Relaxed structures: Fm-3m Mg2Ge(110) on P213 RuSi(110)

1 cell of Mg2Ge(110) on 1 of RuSi(110), with [1-10] along [001]; the film is strained by +4.8% and +4.8% in the plane and −2.2% along its normal. The learned potential PET-MAD placed the film on the substrate, for up to three pairs of terminations. DFT then relaxed up to 6 Å on each side of the interface, with the rest of the substrate held and the rest of the film rigid, and the same atoms of each slab alone.

The strained slab of Fm-3m Mg2Ge(110) alone (10 Ge and 20 Mg atoms), relaxed in r2SCAN+rVV10:
30
Lattice="4.7012 0 0 0 6.6485 0 0 0 33.6" pbc="T T F"
Ge 0.377 5.548 6.885
Mg 2.728 0.371 7.022
Mg 2.728 4.076 7.022
Ge 2.728 2.224 9.036
Mg 0.377 0.547 9.091
Mg 0.377 3.902 9.091
Mg 2.728 0.536 11.291
Mg 2.727 3.912 11.29
Ge 0.377 5.548 11.33
Mg 0.377 0.572 13.497
Ge 2.726 2.224 13.497
Mg 0.374 3.876 13.497
Mg 2.725 0.552 15.691
Mg 2.728 3.896 15.691
Ge 0.376 5.548 15.691
Mg 0.377 0.572 17.885
Ge 2.726 2.224 17.885
Mg 0.374 3.876 17.885
Mg 2.725 0.552 20.079
Mg 2.728 3.896 20.079
Ge 0.376 5.548 20.079
Mg 0.377 0.572 22.273
Ge 2.726 2.224 22.273
Mg 0.374 3.876 22.273
Mg 2.727 0.567 24.48
Mg 2.728 3.882 24.482
Ge 0.376 5.548 24.538
Mg 0.377 3.686 26.548
Mg 0.377 0.757 26.551
Ge 2.728 2.226 26.648
